Relaxed point defects in LuTaO4 (P2/c)

Each is one defect in a periodic cell, named by the atoms that it adds and removes. Nearby atoms may have rearranged, and its site needn't be the most stable one. Unless it was free, the lattice is the bulk crystal's, which may come from another functional.

One interstitial H atom (HLu8O32Ta8, net moment 1 μB), relaxed in r2SCAN with the lattice free:
49
Lattice="4.4941 5.5101 5.1997 4.5816 -5.759 5.3949 -8.1167 0.4192 -21.0533" pbc="T T T"
O -4.771 -0.257 -16.336
O -4.98 2.63 -15.959
Lu -3.705 -0.865 -14.527
O -4.964 0.881 -13.692
O -2.374 -3.15 -12.883
O -2.449 2.52 -12.943
O -2.564 -0.401 -12.628
Ta -1.515 4.018 -11.896
Lu -3.909 1.435 -11.8
Ta -1.456 -1.644 -11.728
O -0.234 -0.405 -10.99
O -0.417 2.531 -10.697
O -2.68 -2.212 -10.3
O -2.852 0.709 -10.019
Lu 0.828 -1.032 -9.163
Ta -1.629 1.919 -9.245
Ta -1.61 -3.728 -9.101
O -0.417 0.761 -8.407
O -0.725 3.537 -8.197
O -0.703 -2.138 -8.018
O 1.871 -0.515 -7.285
Lu 0.606 1.27 -6.5
O -0.741 -0.428 -5.78
O -0.856 2.607 -5.533
O 1.868 -2.329 -5.026
O 1.622 0.602 -4.666
Lu 0.32 -1.186 -4.001
O 1.709 -3.353 -2.395
O 1.643 2.263 -2.426
O 1.365 -0.588 -2.137
Ta 2.634 -1.726 -1.353
Ta 2.535 3.87 -1.367
Lu 0.139 1.171 -1.278
O 3.817 -0.507 -0.527
O 3.664 2.399 -0.111
O 1.346 -2.329 0.071
O 1.186 0.53 0.523
Ta 2.332 -3.72 1.224
Lu 4.834 -1.254 1.281
Ta 2.412 1.737 1.298
O 3.61 0.524 2.069
O 3.503 -5.184 2.296
O 3.377 -2.375 2.478
O 3.373 3.223 2.475
O 5.904 -0.746 3.191
Lu 4.642 1.066 3.941
O 5.936 -2.508 5.509
O 5.684 0.434 5.776
H 7.213 -0.123 7.869
